Relaxed crystal structures

Ti4Ru3 (R-3), relaxed in r2SCAN:
{"group": "R-3", "cell": {"a": 11.562, "c": 5.341}, "sites": [["Ru", "18f", 0.0474, 0.2373, 0.1685], ["Ti", "3a", 0, 0, 0], ["Ti", "3b", 0, 0, 0.5], ["Ti", "18f", 0.0485, 0.2419, 0.6674]]}

Ti6TaRu7 (R-3), relaxed in r2SCAN:
{"group": "R-3", "cell": {"a": 11.522, "c": 5.339}, "sites": [["Ru", "18f", 0.0477, 0.2387, 0.1674], ["Ta", "3a", 0, 0, 0], ["Ru", "3b", 0, 0, 0.5], ["Ti", "18f", 0.048, 0.2393, 0.6656]]}

Ti7WRu6 (R-3), relaxed in r2SCAN:
{"group": "R-3", "cell": {"a": 11.516, "c": 5.335}, "sites": [["Ru", "18f", 0.0481, 0.2392, 0.1653], ["Ti", "3a", 0, 0, 0], ["W", "3b", 0, 0, 0.5], ["Ti", "18f", 0.0476, 0.2386, 0.6662]]}

Ti3WRu3 (R-3), relaxed in r2SCAN:
{"group": "R-3", "cell": {"a": 11.568, "c": 5.31}, "sites": [["Ru", "18f", 0.0482, 0.2387, 0.1652], ["W", "3a", 0, 0, 0], ["W", "3b", 0, 0, 0.5], ["Ti", "18f", 0.0484, 0.2391, 0.6659]]}

Ti6Ru7Al (R-3), relaxed in r2SCAN:
{"group": "R-3", "cell": {"a": 11.424, "c": 5.295}, "sites": [["Ru", "18f", 0.048, 0.2398, 0.1671], ["Al", "3a", 0, 0, 0], ["Ru", "3b", 0, 0, 0.5], ["Ti", "18f", 0.0459, 0.2343, 0.6737]]}

MgTi6Ru7 (R-3), relaxed in r2SCAN:
{"group": "R-3", "cell": {"a": 11.459, "c": 5.321}, "sites": [["Ru", "18f", 0.0489, 0.2428, 0.1682], ["Mg", "3a", 0, 0, 0], ["Ru", "3b", 0, 0, 0.5], ["Ti", "18f", 0.0458, 0.2347, 0.6727]]}

Nb6Tc7Al (R-3), relaxed in r2SCAN:
{"group": "R-3", "cell": {"a": 11.81, "c": 5.463}, "sites": [["Tc", "18f", 0.0483, 0.2402, 0.1665], ["Al", "3a", 0, 0, 0], ["Tc", "3b", 0, 0, 0.5], ["Nb", "18f", 0.0459, 0.2338, 0.6746]]}

ScTi6Ru7 (R-3), relaxed in r2SCAN:
{"group": "R-3", "cell": {"a": 11.53, "c": 5.349}, "sites": [["Ru", "18f", 0.0485, 0.2419, 0.1683], ["Sc", "3a", 0, 0, 0], ["Ru", "3b", 0, 0, 0.5], ["Ti", "18f", 0.0476, 0.2386, 0.6655]]}

Ti6Ru7Be (R-3), relaxed in r2SCAN:
{"group": "R-3", "cell": {"a": 11.352, "c": 5.246}, "sites": [["Ru", "18f", 0.0479, 0.2385, 0.1662], ["Be", "3a", 0, 0, 0], ["Ru", "3b", 0, 0, 0.5], ["Ti", "18f", 0.0448, 0.2321, 0.6771]]}

Ti6Ru6OsAl (R-3), relaxed in r2SCAN:
{"group": "R-3", "cell": {"a": 11.434, "c": 5.299}, "sites": [["Ru", "18f", 0.0481, 0.2398, 0.1672], ["Al", "3a", 0, 0, 0], ["Os", "3b", 0, 0, 0.5], ["Ti", "18f", 0.0459, 0.2347, 0.6739]]}

Zr6Ru6OsAl (R-3), relaxed in r2SCAN:
{"group": "R-3", "cell": {"a": 12.087, "c": 5.582}, "sites": [["Ru", "18f", 0.0476, 0.2381, 0.167], ["Al", "3a", 0, 0, 0], ["Os", "3b", 0, 0, 0.5], ["Zr", "18f", 0.0456, 0.2328, 0.6767]]}

Ti6Ru6OsAl (C2/m), relaxed in r2SCAN:
{"group": "C2/m", "cell": {"a": 12.963, "b": 4.325, "c": 9.166, "beta": 128.89}, "sites": [["Al", "2a", 0, 0, 0], ["Os", "2d", 0, 0.5, 0.5], ["Ti", "4i", 0.2815, 0, 0.1411], ["Ti", "4i", 0.5682, 0, 0.2771], ["Ti", "4i", 0.8571, 0, 0.4303], ["Ru", "4i", 0.0711, 0, 0.7839], ["Ru", "4i", 0.3553, 0, 0.9283], ["Ru", "4i", 0.2153, 0, 0.359]]}

Ti6Ru6OsAl (R-3m), relaxed in r2SCAN:
{"group": "R-3m", "cell": {"a": 4.323, "c": 37.093}, "sites": [["Al", "3a", 0, 0, 0], ["Os", "3b", 0, 0, 0.5], ["Ru", "6c", 0, 0, 0.0719], ["Ru", "6c", 0, 0, 0.2145], ["Ru", "6c", 0, 0, 0.3579], ["Ti", "6c", 0, 0, 0.1425], ["Ti", "6c", 0, 0, 0.2881], ["Ti", "6c", 0, 0, 0.4275]]}
